Relaxed structures: Fm-3m Cu(100) on I4/mmm Sr4P2O(001)

4 cells of Cu(100) on 1 of Sr4P2O(001), with [01-1] along [010]; the film is strained by −5.0% and −5.0% in the plane and +5.9% along its normal. The learned potential PET-MAD placed the film on the substrate, for up to three pairs of terminations. DFT then relaxed up to 6 Å on each side of the interface, with the rest of the substrate held and the rest of the film rigid, and the same atoms of each slab alone.

The interface (28 Cu, 3 O, 6 P and 12 Sr atoms), relaxed in r2SCAN+rVV10:
49
Lattice="4.796 0 0 0 4.796 0 0 0 50.4" pbc="T T F"
Sr 0.003 0.01 7.623
P 2.391 2.393 8.19
O 4.795 4.795 10.216
Sr 2.397 0 10.333
Sr 4.793 2.398 10.336
P 2.398 2.398 12.544
Sr 0 0 13.18
Sr 2.398 2.398 15.572
P 0 0 16.208
Sr 2.398 0 18.363
Sr 0 2.398 18.363
O 2.398 2.398 18.363
P 0 0 20.517
Sr 2.398 2.398 21.154
Sr 0 0 23.545
P 2.398 2.398 24.181
O 0.001 4.795 26.243
Sr 4.795 2.397 26.309
Sr 2.399 4.795 26.305
P 2.396 2.396 28.481
Sr 0.007 4.795 29.018
Cu 2.349 2.403 30.845
Cu 4.747 2.393 31.424
Cu 1.114 4.785 31.69
Cu 3.515 4.788 31.668
Cu 2.311 1.194 33.415
Cu 2.314 3.524 33.383
Cu 4.706 1.194 33.508
Cu 4.708 3.588 33.511
Cu 1.119 2.38 35.347
Cu 3.501 2.381 35.347
Cu 1.122 4.777 35.342
Cu 3.501 4.777 35.344
Cu 2.311 1.181 37.235
Cu 4.709 1.181 37.235
Cu 2.311 3.579 37.235
Cu 4.709 3.579 37.235
Cu 1.112 2.38 39.101
Cu 3.51 2.38 39.101
Cu 1.112 4.778 39.101
Cu 3.51 4.778 39.101
Cu 2.31 1.178 40.976
Cu 4.708 1.178 40.976
Cu 2.31 3.576 40.976
Cu 4.708 3.576 40.976
Cu 1.112 2.377 42.814
Cu 3.51 2.377 42.814
Cu 1.112 4.775 42.814
Cu 3.51 4.775 42.814

The slab of I4/mmm Sr4P2O(001) alone (3 O, 6 P and 12 Sr atoms), relaxed in r2SCAN+rVV10:
21
Lattice="4.796 0 0 0 4.796 0 0 0 34.56" pbc="T T F"
Sr 0.003 0.01 6.538
P 2.391 2.393 7.105
O 4.795 4.795 9.131
Sr 2.397 0 9.248
Sr 4.793 2.398 9.251
P 2.398 2.398 11.459
Sr 0 0 12.095
Sr 2.398 2.398 14.487
P 0 0 15.123
Sr 2.398 0 17.278
Sr 0 2.398 17.278
O 2.398 2.398 17.278
P 0 0 19.432
Sr 2.398 2.398 20.069
Sr 0 0 22.46
P 2.398 2.398 23.097
Sr 4.795 2.397 25.3
Sr 2.399 4.795 25.299
O 0.001 4.795 25.431
P 2.396 2.396 27.427
Sr 0.008 0.001 27.983

The strained slab of Fm-3m Cu(100) alone (28 Cu atoms), relaxed in r2SCAN+rVV10:
28
Lattice="4.796 0 0 0 4.796 0 0 0 25.6" pbc="T T F"
Cu 3.707 0.177 7.134
Cu 0.908 2.178 7.134
Cu 3.306 2.575 7.135
Cu 1.309 4.576 7.134
Cu 2.307 1.178 8.993
Cu 4.706 3.577 8.993
Cu 4.705 1.179 9.081
Cu 2.308 3.576 9.081
Cu 1.108 2.377 10.935
Cu 3.506 2.378 10.935
Cu 1.109 4.775 10.935
Cu 3.507 4.776 10.935
Cu 2.307 1.179 12.838
Cu 4.705 1.179 12.838
Cu 2.307 3.577 12.838
Cu 4.705 3.577 12.838
Cu 1.109 2.378 14.704
Cu 3.507 2.378 14.704
Cu 1.109 4.776 14.704
Cu 3.507 4.776 14.704
Cu 2.307 1.177 16.579
Cu 4.705 1.177 16.579
Cu 2.307 3.575 16.579
Cu 4.705 3.575 16.579
Cu 1.109 2.376 18.417
Cu 3.507 2.376 18.417
Cu 1.109 4.774 18.417
Cu 3.507 4.774 18.417
